Relaxed structures from a DFT study of the I2 stacking fault on (0001) in a random wurtzite Al0.75Sc0.25N alloy

They can include metastable forms and reference structures, such as a clean host or a free molecule. Learned potentials proposed many of the starting structures, and made any amorphous part.

The alloy (54 Al, 72 N and 18 Sc atoms), relaxed in r2SCAN:
144
Lattice="9.6754 -5.5861 0 0 11.1722 0 0 1.862 15.1885" pbc="T T T"
Sc 0.125 9.279 0.144
Al 9.656 -1.781 0.245
Sc 4.855 0.84 0.199
Al 1.629 0.921 0.234
Al 8.12 0.866 0.202
Sc 6.37 3.735 0.178
Al 4.77 6.556 0.24
Al 3.287 9.259 0.226
Al 8.019 -4.581 0.274
Al 6.488 -1.904 0.266
Al 3.112 3.81 0.26
Al 1.617 6.487 0.259
N 9.648 -1.645 2.12
N 1.618 0.741 2.101
N 8.1 0.948 2.119
N 7.906 6.592 2.125
N 6.49 -1.869 2.163
N 6.276 3.635 2.245
N 3.13 3.901 2.196
N 1.628 6.566 2.177
N 4.803 6.573 2.152
N 0.157 9.208 2.185
N 3.278 9.261 2.153
N 4.97 0.786 2.308
Sc 9.654 -3.669 2.641
Sc 3.224 1.849 2.703
Al 6.518 1.806 2.746
Sc 8.084 4.639 2.683
Al 4.779 4.745 2.714
Al 4.883 -1.064 2.759
Al 8.038 -0.875 2.758
Al 1.526 4.778 2.762
Al 0.019 7.426 2.755
Al 3.222 7.45 2.784
Al 6.401 7.477 2.756
Al 1.685 10.15 2.768
N 4.856 -1.195 4.634
N 6.629 1.807 4.609
N 4.852 4.836 4.572
N 9.663 -3.693 4.729
N 8.016 -0.933 4.675
N 9.649 1.897 4.657
N 1.389 4.771 4.663
N 8.231 4.755 4.732
N 3.205 7.439 4.747
N 6.493 7.438 4.669
N 1.638 10.204 4.681
N 3.099 1.789 4.784
Sc 4.909 0.81 5.133
Sc 3.169 3.836 5.159
Sc 6.496 3.763 5.239
Al 1.526 6.575 5.224
Al 6.475 -1.931 5.271
Al 9.582 -1.861 5.271
Al 1.514 0.871 5.288
Al 8.117 0.904 5.285
Al 4.894 6.567 5.263
Al 8.097 6.553 5.289
Al 0.036 9.308 5.277
Al 3.22 9.304 5.274
N 1.45 6.603 7.081
N 9.519 -1.951 7.171
N 6.461 -1.911 7.186
N 1.452 0.848 7.183
N 4.999 0.855 7.192
N 8.056 0.914 7.205
N 9.637 3.707 7.199
N 3.342 3.878 7.204
N 5.011 6.469 7.166
N 8.072 6.503 7.191
N 3.232 9.486 7.179
N 6.501 3.713 7.345
Sc 3.243 1.859 7.664
Sc 3.216 7.447 7.663
Al 9.626 -3.762 7.789
Al 4.912 -0.938 7.757
Al 8.019 -0.941 7.783
Al 6.472 1.846 7.808
Al 9.62 1.874 7.763
Sc 1.532 4.683 7.797
Al 8.084 4.699 7.807
Al 6.531 7.421 7.775
Al 1.543 10.219 7.774
Al 4.924 4.685 7.856
N 4.976 -0.919 9.664
N 8.08 -0.912 9.713
N 6.326 1.841 9.718
N 0.057 1.862 9.742
N 3.092 7.32 9.746
N 0.056 7.364 9.667
N 6.591 7.387 9.698
N 1.501 10.132 9.688
N 3.224 1.997 9.772
N 4.836 4.687 9.794
N 8.077 4.82 9.754
N 1.561 4.626 9.903
Al 8.123 -2.78 10.265
Sc 3.235 -0.008 10.306
Al 6.482 0.039 10.306
Sc 8.057 2.82 10.311
Al 1.572 8.31 10.324
Sc 4.832 8.298 10.31
Al 0.041 11.181 10.344
Al 9.66 0.016 10.361
Al 1.629 2.793 10.386
Al 4.812 2.827 10.38
Al 3.17 5.534 10.405
Al 6.439 5.599 10.36
N 8.089 -2.745 12.159
N 6.48 0.177 12.216
N 9.644 0.185 12.271
N 1.748 2.709 12.302
N 3.146 5.549 12.33
N 6.284 5.534 12.328
N 1.616 8.366 12.259
N 0.192 11.1 12.315
N 3.313 -0.064 12.381
N 4.827 2.792 12.375
N 8.072 2.859 12.383
N 4.691 8.291 12.377
Sc 8.083 6.503 12.832
Sc 6.397 -1.808 12.871
Al 1.761 0.908 12.899
Al 4.872 0.92 12.897
Al 8.052 1.016 12.907
Al 3.228 3.73 12.94
Al 6.442 3.701 12.902
Sc 0.065 3.787 12.913
Al 4.697 6.485 12.93
Al 1.589 6.563 12.897
Al 0.055 9.256 12.893
Al 3.172 9.275 12.937
N 4.9 0.732 14.792
N 8.043 0.89 14.816
N 1.836 1.012 14.778
N 6.574 3.636 14.778
N 1.56 6.542 14.814
N 4.638 6.603 14.828
N 0.04 9.138 14.78
N 3.165 9.302 14.847
N 6.42 -1.868 14.923
N 3.129 3.839 14.885
N 8.092 6.659 14.903
N 9.67 -1.817 15.026

The alloy (54 Al, 72 N and 18 Sc atoms), relaxed in r2SCAN:
144
Lattice="9.6754 -5.5861 0 0 11.1722 0 1.6126 -0.931 15.184" pbc="T T T"
Sc 0.125 9.278 0.143
Sc 4.855 0.839 0.185
Al 1.629 0.92 0.235
Al 8.12 0.865 0.204
Sc 6.365 3.734 0.182
Al 4.771 6.557 0.246
Al 3.289 9.259 0.224
Al 8.016 -4.582 0.28
Al 6.49 -1.907 0.271
Al 9.657 -1.784 0.254
Al 3.11 3.811 0.269
Al 1.619 6.486 0.266
N 9.647 -1.645 2.133
N 1.615 0.737 2.095
N 8.103 0.948 2.121
N 7.904 6.591 2.132
N 3.279 9.259 2.15
N 6.491 -1.872 2.167
N 6.276 3.633 2.249
N 9.835 3.618 2.184
N 3.128 3.898 2.213
N 1.629 6.563 2.185
N 4.803 6.572 2.158
N 4.98 0.782 2.282
Sc 9.656 -3.672 2.644
Sc 3.232 1.832 2.684
Al 6.518 1.8 2.745
Sc 8.088 4.636 2.682
Al 4.782 4.744 2.718
Al 6.4 -3.696 2.764
Al 4.882 -1.059 2.753
Al 8.034 -0.872 2.763
Al 9.696 1.838 2.76
Al 1.523 4.779 2.779
Al 3.22 7.449 2.79
Al 1.688 10.149 2.763
N 4.849 -1.182 4.622
N 6.629 1.799 4.609
N 4.854 4.831 4.574
N 6.487 -3.734 4.679
N 9.656 -3.694 4.734
N 8.004 -0.925 4.681
N 3.102 1.756 4.746
N 9.653 1.898 4.664
N 8.237 4.748 4.733
N 1.385 4.772 4.696
N 1.645 10.207 4.669
N 3.201 7.44 4.757
Sc 3.173 3.796 5.116
Sc 4.912 0.814 5.16
Sc 6.501 3.755 5.233
Al 8.092 -4.629 5.294
Al 6.455 -1.923 5.265
Al 9.559 -1.862 5.271
Al 1.515 0.87 5.282
Al 8.123 0.912 5.299
Al 9.733 3.729 5.27
Al 1.524 6.584 5.253
Al 4.886 6.56 5.266
Al 3.222 9.31 5.27
N 3.342 3.798 7.145
N 1.445 6.622 7.128
N 6.41 -1.894 7.172
N 9.473 -1.943 7.167
N 3.241 -1.671 7.17
N 1.444 0.866 7.177
N 5.025 0.886 7.227
N 8.081 0.934 7.23
N 9.697 3.733 7.183
N 4.996 6.446 7.17
N 8.057 6.482 7.201
N 6.511 3.707 7.335
Al 6.517 -3.734 7.747
Sc 3.238 1.817 7.724
Sc 1.547 4.648 7.699
Sc 3.225 7.464 7.678
Al 9.602 -3.75 7.777
Al 4.883 -0.9 7.79
Al 7.965 -0.938 7.769
Al 9.624 1.94 7.804
Al 4.893 4.633 7.798
Al 8.124 4.647 7.783
Al 1.593 10.251 7.796
Al 6.509 1.86 7.855
N 6.587 -3.688 9.653
N 9.697 -3.702 9.714
N 1.672 -0.935 9.742
N 7.913 -0.938 9.681
N 4.837 -0.798 9.703
N 9.665 2.022 9.748
N 4.714 4.553 9.705
N 8.218 4.603 9.709
N 6.445 1.883 9.794
N 1.664 4.579 9.771
N 3.12 7.347 9.766
N 3.188 1.831 9.856
Al 9.741 -5.569 10.27
Sc 4.856 -2.787 10.319
Al 8.098 -2.743 10.289
Sc 9.646 0.025 10.328
Sc 6.452 5.523 10.285
Al 3.25 0.002 10.357
Al 6.411 0.036 10.369
Al 1.612 2.79 10.366
Al 4.781 2.756 10.376
Al 8.037 2.813 10.363
Al 3.199 5.518 10.357
Al 1.637 8.387 10.357
N 9.705 -5.538 12.164
N 8.098 -2.608 12.201
N 3.374 -0.089 12.272
N 7.889 2.74 12.328
N 4.757 2.764 12.309
N 1.59 2.952 12.286
N 3.239 5.565 12.284
N 1.79 8.309 12.331
N 6.436 -0.004 12.363
N 9.683 0.063 12.393
N 6.307 5.503 12.358
N 4.93 8.319 12.387
Sc 9.684 3.711 12.839
Sc 8.012 -4.595 12.862
Al 3.373 -1.886 12.893
Al 6.491 -1.873 12.895
Al 9.673 -1.786 12.907
Al 4.84 0.944 12.924
Al 8.052 0.908 12.901
Sc 1.686 0.978 12.919
Al 6.306 3.698 12.921
Al 3.203 3.762 12.905
Al 1.67 6.458 12.898
Al 4.791 6.481 12.94
N 6.517 -2.065 14.786
N 9.658 -1.906 14.817
N 3.45 -1.779 14.77
N 8.187 0.843 14.774
N 3.173 3.746 14.822
N 6.246 3.812 14.824
N 1.654 6.343 14.783
N 4.781 6.508 14.849
N 4.738 1.05 14.873
N 9.7 3.864 14.91
N 8.033 6.51 14.918
N 1.607 0.973 15.031

The alloy (54 Al, 72 N and 18 Sc atoms), relaxed in r2SCAN:
144
Lattice="9.6754 -5.5861 0 0 11.1722 0 -1.6126 -0.931 15.1796" pbc="T T T"
Sc 0.132 9.282 0.143
Al 3.287 -1.911 0.228
Sc 4.849 0.835 0.18
Al 1.633 0.926 0.239
Al 8.121 0.864 0.209
Sc 6.367 3.731 0.185
Al 4.767 6.557 0.243
Al 8.018 -4.58 0.275
Al 6.491 -1.907 0.265
Al -0.015 3.806 0.259
Al 3.106 3.81 0.266
Al 1.615 6.488 0.269
N 7.904 -4.58 2.125
N 1.624 0.743 2.101
N 8.103 0.946 2.126
N -0.023 3.944 2.137
N 3.278 -1.911 2.156
N 6.49 -1.87 2.161
N 3.126 3.896 2.202
N 1.629 6.562 2.19
N 4.801 6.573 2.158
N 0.163 9.202 2.184
N 4.972 0.784 2.275
N 6.279 3.633 2.259
Sc -0.02 1.913 2.633
Sc 3.238 1.842 2.704
Al 6.511 1.793 2.742
Sc 8.094 4.641 2.677
Al 4.773 4.741 2.715
Al 6.402 -3.693 2.758
Al 4.885 -1.053 2.754
Al 1.685 -1.019 2.764
Al 8.033 -0.877 2.76
Al 1.532 4.777 2.786
Al 0.022 7.424 2.766
Al 3.221 7.45 2.789
N 4.853 -1.176 4.627
N 6.616 1.781 4.605
N 4.842 4.827 4.571
N 6.491 -3.732 4.672
N 1.633 -0.957 4.669
N 8.004 -0.938 4.674
N -0.025 1.884 4.714
N 1.397 4.77 4.704
N 8.245 4.753 4.731
N -0.022 7.48 4.676
N 3.114 1.776 4.778
N 3.205 7.443 4.758
Al 3.213 -1.853 5.249
Sc 4.911 0.809 5.201
Al -0.112 3.71 5.248
Sc 3.181 3.812 5.182
Sc 6.507 3.752 5.194
Al 8.089 -4.627 5.303
Al 6.455 -1.928 5.278
Al 1.512 0.886 5.275
Al 8.112 0.896 5.283
Al 1.532 6.583 5.262
Al 4.898 6.557 5.251
Al 0.051 9.313 5.288
N 3.21 -1.654 7.131
N -0.2 3.61 7.126
N 5.02 6.442 7.14
N 1.47 6.625 7.144
N 8.042 -4.688 7.221
N 6.405 -1.898 7.202
N 1.434 0.898 7.16
N 8.054 0.9 7.198
N 3.355 3.841 7.24
N 0.008 9.3 7.22
N 5.022 0.874 7.287
N 6.537 3.7 7.275
Sc 3.28 7.487 7.635
Sc 3.232 1.831 7.748
Sc 1.494 4.646 7.717
Al 6.495 -3.739 7.79
Al 8.003 -0.968 7.754
Al 1.575 -0.881 7.768
Al 4.836 -0.933 7.799
Al -0.089 1.827 7.793
Al 6.519 1.887 7.836
Al 4.975 4.651 7.809
Al 8.107 4.652 7.805
Al -0.082 7.458 7.782
N 6.486 -3.708 9.718
N 4.702 -0.963 9.705
N 8.114 -1.005 9.657
N 1.619 -0.785 9.684
N -0.034 1.841 9.746
N 4.997 4.599 9.73
N -0.124 7.356 9.696
N 3.362 7.465 9.718
N 6.462 2.014 9.781
N 1.457 4.545 9.787
N 8.141 4.661 9.751
N 3.208 1.882 9.872
Al 4.886 -2.759 10.314
Al 8.075 -2.781 10.316
Al 0.033 0.022 10.329
Sc 6.436 0.014 10.313
Al -0.06 5.535 10.339
Sc 3.216 5.499 10.313
Al 6.529 5.6 10.278
Sc 1.614 8.388 10.295
Al 3.192 0.022 10.386
Al 1.542 2.745 10.392
Al 4.822 2.802 10.381
Al 8.097 2.812 10.36
N 4.882 -2.615 12.219
N 8.052 -2.618 12.238
N 0.15 -0.068 12.249
N 6.488 5.638 12.172
N 8.25 2.731 12.327
N 1.516 2.756 12.319
N -0.007 5.583 12.267
N 3.212 -0.016 12.376
N 6.462 0.061 12.384
N 4.67 2.739 12.351
N 3.073 5.494 12.382
N 1.697 8.324 12.369
Sc 6.465 3.713 12.842
Sc 8.14 -4.591 12.91
Al 3.266 -1.884 12.893
Al 6.456 -1.786 12.899
Al 1.616 0.942 12.926
Al 4.831 0.902 12.903
Al 8.112 0.883 12.899
Al 3.075 3.688 12.929
Al -0.025 3.775 12.893
Al 1.556 6.487 12.932
Sc 4.783 6.569 12.863
Al 0.15 9.303 12.883
N 3.289 -2.072 14.783
N 6.44 -1.908 14.81
N 0.229 -1.768 14.762
N 4.963 0.838 14.777
N 8.101 0.761 14.783
N -0.056 3.752 14.811
N 3.02 3.808 14.829
N 1.549 6.511 14.843
N 1.512 1.052 14.868
N 6.479 3.863 14.912
N 4.807 6.507 14.915
N 8.061 -4.609 15.026

The alloy (54 Al, 72 N and 18 Sc atoms), relaxed in r2SCAN:
144
Lattice="9.6754 -5.5861 0 0 11.1722 0 1.6126 0.931 15.1919" pbc="T T T"
Sc 4.873 0.833 0.222
Al 1.64 0.929 0.243
Al 8.114 0.853 0.221
Sc 6.371 3.717 0.232
Sc 0.129 9.27 0.171
Al 3.276 9.274 0.245
Al 8.009 -4.589 0.277
Al 6.476 -1.915 0.256
Al 9.658 -1.789 0.267
Al 3.128 3.817 0.257
Al 1.614 6.492 0.252
Al 4.77 6.561 0.268
N 9.649 -1.643 2.141
N 1.627 0.743 2.108
N 8.101 0.945 2.134
N 7.898 6.595 2.131
N 6.485 -1.87 2.165
N 9.842 3.618 2.206
N 3.137 3.906 2.195
N 1.63 6.571 2.181
N 4.8 6.576 2.176
N 3.276 9.267 2.167
N 4.981 0.785 2.318
N 6.277 3.63 2.297
Sc 9.653 -3.672 2.635
Sc 3.234 1.852 2.699
Sc 8.095 4.648 2.687
Al 4.773 4.751 2.738
Al 4.882 -1.063 2.773
Al 8.035 -0.878 2.771
Al 6.527 1.793 2.776
Al 9.696 1.835 2.773
Al 1.532 4.781 2.767
Al 3.219 7.457 2.801
Al 6.399 7.479 2.772
Al 1.691 10.157 2.785
N 4.85 -1.188 4.646
N 6.641 1.783 4.634
N 4.838 4.841 4.593
N 9.652 -3.695 4.724
N 8.015 -0.933 4.692
N 9.651 1.893 4.678
N 1.395 4.772 4.674
N 8.241 4.76 4.733
N 6.489 7.438 4.689
N 1.643 10.213 4.694
N 3.101 1.781 4.764
N 3.205 7.453 4.773
Sc 4.907 0.815 5.155
Sc 3.168 3.815 5.168
Sc 6.502 3.757 5.201
Al 1.532 6.575 5.241
Al 6.465 -1.925 5.279
Al 9.582 -1.868 5.266
Al 1.51 0.888 5.283
Al 8.128 0.895 5.325
Al 9.72 3.728 5.281
Al 8.095 6.549 5.309
Al 4.89 6.567 5.287
Al 3.217 9.321 5.301
N 1.461 6.606 7.098
N 9.519 -1.964 7.159
N 6.434 -1.896 7.182
N 1.436 0.89 7.168
N 5.018 0.879 7.21
N 9.659 3.724 7.195
N 3.343 3.828 7.207
N 5.004 6.453 7.2
N 8.055 6.487 7.224
N 3.222 9.527 7.222
N 8.082 0.904 7.274
N 6.512 3.698 7.28
Sc 3.243 1.823 7.708
Sc 3.221 7.473 7.659
Al 9.603 -3.756 7.804
Al 8.019 -0.995 7.779
Al 4.911 -0.898 7.789
Al 6.49 1.87 7.816
Al 9.656 1.909 7.783
Al 4.94 4.632 7.811
Al 8.077 4.65 7.799
Sc 1.544 4.669 7.761
Al 6.517 7.447 7.779
Al 1.526 10.286 7.781
N 8.088 -1.084 9.672
N 4.965 -0.828 9.679
N 6.375 1.936 9.714
N 9.791 1.918 9.672
N 4.869 4.526 9.704
N 8.059 4.641 9.725
N 3.121 7.393 9.714
N 6.571 7.515 9.667
N 1.462 10.345 9.678
N 9.683 -3.732 9.752
N 3.216 1.858 9.81
N 1.616 4.626 9.837
Al 6.456 -1.85 10.273
Al 9.679 -1.894 10.316
Sc 8.075 0.901 10.252
Al 1.608 0.957 10.305
Al 4.856 0.989 10.331
Al 3.264 3.713 10.331
Al 6.467 3.718 10.333
Al 9.664 3.715 10.281
Sc 4.868 6.5 10.294
Al 8.067 6.498 10.27
Sc 3.196 9.374 10.278
Al 1.597 6.488 10.355
N 6.252 -1.798 12.187
N 9.659 -1.764 12.221
N 1.745 0.886 12.221
N 9.687 3.543 12.206
N 7.914 6.427 12.18
N 4.885 0.99 12.278
N 6.487 3.717 12.308
N 3.387 3.829 12.256
N 1.606 6.478 12.274
N 8.035 0.883 12.353
N 4.796 6.564 12.385
N 3.172 9.324 12.395
Sc 7.959 -2.776 12.833
Sc 9.673 5.534 12.821
Al 3.322 0.025 12.868
Al 6.419 -0.022 12.862
Al 9.662 0.013 12.897
Al 8.087 2.724 12.852
Sc 1.678 2.846 12.907
Al 4.882 2.842 12.895
Al 3.227 5.624 12.905
Al 6.363 5.583 12.894
Al 1.608 8.291 12.871
Al 4.763 8.403 12.925
N 6.489 -0.197 14.778
N 9.663 -0.054 14.82
N 3.435 0.097 14.766
N 8.198 2.702 14.755
N 3.171 5.605 14.83
N 6.283 5.683 14.819
N 1.627 8.199 14.778
N 4.769 2.908 14.875
N 9.696 5.703 14.93
N 4.794 8.39 14.851
N 8.018 8.362 14.914
N 1.611 2.832 15.045

The alloy (54 Al, 72 N and 18 Sc atoms), relaxed in r2SCAN:
144
Lattice="9.6754 -5.5861 0 0 11.1722 0 -1.6126 0.931 15.1772" pbc="T T T"
Sc 4.88 0.847 0.242
Al 1.635 0.915 0.243
Al 8.121 0.86 0.217
Sc 6.36 3.723 0.216
Sc 0.132 9.272 0.203
Al 3.281 9.272 0.235
Al 8.003 -4.587 0.295
Al 6.474 -1.904 0.273
Al -0.02 3.801 0.262
Al 3.123 3.815 0.277
Al 1.617 6.495 0.259
Al 4.76 6.564 0.269
N 1.621 0.731 2.106
N 8.102 0.949 2.133
N -0.03 3.948 2.137
N 7.894 6.598 2.147
N 6.482 -1.867 2.179
N 3.134 3.906 2.212
N 1.631 6.575 2.188
N 4.793 6.578 2.181
N 0.166 9.204 2.23
N 3.277 9.263 2.166
N 4.982 0.784 2.337
N 6.268 3.629 2.284
Sc -0.022 1.916 2.629
Sc 3.228 1.848 2.694
Sc 8.086 4.646 2.686
Al 4.771 4.752 2.744
Al 6.394 -3.692 2.78
Al 4.879 -1.065 2.783
Al 8.033 -0.874 2.774
Al 6.528 1.797 2.78
Al 1.529 4.784 2.769
Al 0.02 7.419 2.781
Al 3.218 7.457 2.815
Al 1.693 10.153 2.794
N 6.643 1.788 4.638
N 4.839 4.841 4.601
N 6.485 -3.735 4.699
N 4.847 -1.193 4.659
N 8.012 -0.931 4.693
N -0.025 1.894 4.716
N 1.393 4.777 4.671
N 8.235 4.762 4.734
N -0.026 7.48 4.683
N 1.643 10.212 4.7
N 3.099 1.779 4.751
N 3.206 7.452 4.8
Sc 4.904 0.816 5.146
Sc 3.162 3.811 5.16
Sc 6.502 3.757 5.212
Al 8.096 -4.62 5.309
Al 6.469 -1.928 5.288
Al 3.212 -1.844 5.318
Al 1.509 0.891 5.274
Al 8.13 0.896 5.329
Al -0.091 3.722 5.26
Al 1.523 6.573 5.251
Al 4.896 6.562 5.306
Al 0.04 9.317 5.281
N -0.145 3.63 7.143
N 1.442 6.606 7.109
N 6.449 -1.907 7.194
N 3.211 -1.639 7.25
N 1.436 0.899 7.151
N 5.009 0.861 7.201
N 3.332 3.816 7.197
N 5.012 6.441 7.235
N 8.062 6.492 7.225
N -0.027 9.319 7.193
N 8.087 0.904 7.275
N 6.507 3.687 7.29
Sc 3.211 7.469 7.634
Sc 3.239 1.812 7.715
Al 6.533 -3.732 7.806
Al 8.041 -0.994 7.78
Al 1.5 -0.864 7.784
Al 4.924 -0.913 7.791
Al -0.061 1.846 7.792
Al 6.485 1.846 7.8
Al 4.924 4.603 7.814
Sc 1.547 4.672 7.773
Al 8.069 4.657 7.804
Al -0.026 7.515 7.8
N 6.599 -3.677 9.711
N 8.143 -1.079 9.669
N 4.994 -0.873 9.681
N 1.417 -0.778 9.68
N 0.036 1.897 9.719
N 6.359 1.883 9.684
N 4.837 4.474 9.708
N 8.029 4.659 9.725
N 3.107 7.399 9.679
N 0.102 7.559 9.699
N 3.209 1.832 9.821
N 1.636 4.66 9.851
Sc 3.154 -1.779 10.186
Sc 8.08 0.904 10.248
Sc 4.841 6.465 10.215
Al 8.143 -4.653 10.28
Al 6.526 -1.853 10.277
Al 4.845 0.935 10.318
Al 1.585 0.992 10.345
Al 0.053 3.705 10.342
Al 6.452 3.662 10.277
Al -0.044 9.364 10.327
Al 3.232 3.679 10.371
Al 1.586 6.531 10.357
N 8.219 -4.707 12.193
N 6.459 -1.755 12.187
N 6.477 3.538 12.205
N 4.823 0.889 12.252
N 8.074 0.879 12.342
N 1.648 0.996 12.284
N 3.26 3.711 12.33
N 0.144 3.808 12.266
N 4.71 6.425 12.297
N 1.563 6.559 12.278
N -0.044 9.308 12.271
N 3.024 9.394 12.267
Al 0.102 -0.001 12.834
Al 4.87 2.719 12.826
Sc 6.481 5.522 12.84
Sc 8.12 -2.758 12.903
Al 3.203 0.008 12.856
Al 6.439 0.017 12.873
Al 8.075 2.707 12.858
Al 1.651 2.837 12.908
Al 0.013 5.614 12.901
Al 3.119 5.584 12.883
Al 1.531 8.396 12.882
Sc 4.748 8.419 12.853
N 0.205 0.076 14.737
N 4.978 2.697 14.729
N 3.273 -0.169 14.776
N 6.428 -0.049 14.804
N 8.09 2.632 14.768
N -0.044 5.606 14.825
N 3.03 5.688 14.807
N 1.557 8.385 14.818
N 1.538 2.903 14.883
N 4.791 8.373 14.926
N 8.056 -2.757 15.041
N 6.478 5.702 14.951

The alloy (54 Al, 72 N and 18 Sc atoms), relaxed in r2SCAN:
144
Lattice="9.6754 -5.5861 0 0 11.1722 0 0 -1.862 15.1834" pbc="T T T"
Al 3.278 -1.909 0.241
Sc 4.857 0.834 0.246
Al 8.114 0.849 0.217
Al 1.633 0.918 0.247
Sc 6.358 3.709 0.215
Sc 0.115 9.26 0.187
Al 8.007 -4.592 0.292
Al 6.484 -1.912 0.268
Al 9.661 -1.785 0.254
Al 3.127 3.828 0.263
Al 1.617 6.49 0.26
Al 4.769 6.563 0.263
N 7.898 -4.58 2.144
N 9.649 -1.637 2.129
N 1.624 0.735 2.11
N 8.1 0.946 2.133
N 3.276 -1.911 2.166
N 6.49 -1.87 2.174
N 3.137 3.917 2.199
N 1.629 6.575 2.187
N 4.798 6.577 2.176
N 0.16 9.203 2.217
N 4.978 0.784 2.34
N 6.268 3.627 2.283
Sc 9.654 -3.67 2.628
Sc 3.229 1.857 2.692
Sc 8.085 4.643 2.69
Al 4.774 4.753 2.742
Al 6.398 -3.694 2.777
Al 4.882 -1.066 2.775
Al 1.69 -1.02 2.786
Al 8.037 -0.875 2.773
Al 6.525 1.795 2.78
Al 1.53 4.785 2.766
Al 0.017 7.42 2.78
Al 3.218 7.456 2.808
N 4.851 -1.192 4.647
N 6.642 1.789 4.642
N 4.84 4.84 4.6
N 6.485 -3.737 4.694
N 9.65 -3.695 4.715
N 1.643 -0.961 4.695
N 8.014 -0.931 4.692
N 9.646 1.895 4.685
N 1.391 4.775 4.668
N 8.236 4.756 4.738
N 3.101 1.783 4.752
N 3.203 7.453 4.785
Sc 4.904 0.813 5.147
Sc 3.16 3.814 5.162
Sc 6.501 3.758 5.221
Al 1.524 6.574 5.245
Al 8.095 -4.624 5.306
Al 6.466 -1.928 5.28
Al 9.583 -1.867 5.259
Al 3.219 -1.846 5.305
Al 1.512 0.89 5.271
Al 8.127 0.894 5.332
Al 4.888 6.566 5.295
Al 0.043 9.318 5.288
N 9.525 -1.965 7.142
N 1.443 0.894 7.148
N 1.443 6.607 7.101
N 8.057 -4.685 7.222
N 6.441 -1.907 7.182
N 3.229 -1.635 7.229
N 5.016 0.866 7.206
N 9.658 3.735 7.208
N 3.323 3.823 7.199
N 4.994 6.453 7.215
N 8.082 0.897 7.287
N 6.505 3.699 7.306
Sc 3.201 7.484 7.643
Sc 3.245 1.817 7.71
Al 9.615 -3.755 7.786
Al 6.52 -3.733 7.784
Al 8.028 -1.014 7.779
Al 1.534 -0.868 7.782
Al 4.931 -0.907 7.802
Al 6.483 1.855 7.812
Al 9.65 1.922 7.795
Al 4.911 4.626 7.805
Sc 1.531 4.674 7.774
Al 8.074 4.66 7.819
N 6.572 -3.684 9.673
N 8.114 -1.119 9.667
N 5.016 -0.856 9.705
N 1.486 -0.788 9.677
N 0.038 1.86 9.71
N 6.367 1.907 9.703
N 4.808 4.52 9.69
N 3.075 7.426 9.691
N 0.093 7.539 9.689
N 3.234 1.849 9.813
N 8.047 4.661 9.757
N 1.583 4.651 9.855
Sc 8.077 0.866 10.211
Sc 4.815 6.506 10.227
Al 8.11 -4.63 10.278
Al 6.514 -1.897 10.309
Sc 3.217 -1.773 10.267
Al 1.619 0.99 10.326
Al 0.011 3.657 10.345
Al 3.207 3.703 10.347
Al 6.411 3.7 10.266
Al 0.017 9.353 10.281
Al 4.861 0.963 10.351
Al 1.57 6.52 10.369
N 8.076 -4.546 12.185
N 6.438 -1.909 12.246
N 6.317 3.648 12.186
N 0.158 9.266 12.196
N 8.086 0.748 12.308
N 4.877 0.926 12.317
N 1.759 1.03 12.256
N 0.005 3.672 12.263
N 3.194 3.765 12.274
N 1.569 6.518 12.304
N 4.651 6.589 12.301
N 3.286 -1.781 12.384
Sc 8.076 2.752 12.828
Sc 6.379 5.612 12.849
Al 4.83 -2.797 12.888
Al 8.058 -2.776 12.861
Al 6.469 -0.084 12.85
Sc 0.066 0.046 12.904
Al 3.267 0.068 12.927
Al 1.628 2.833 12.878
Al 4.751 2.804 12.858
Al 0.015 5.485 12.872
Al 3.15 5.595 12.898
Al 1.715 8.385 12.862
N 4.892 -2.978 14.802
N 8.049 -2.845 14.793
N 1.807 -2.722 14.765
N 6.567 -0.12 14.752
N 1.568 2.818 14.806
N 4.662 2.899 14.79
N 0.027 5.4 14.774
N 3.171 5.585 14.83
N 3.143 0.127 14.896
N 8.076 2.911 14.936
N 6.413 5.572 14.923
N 9.671 -5.551 15.043
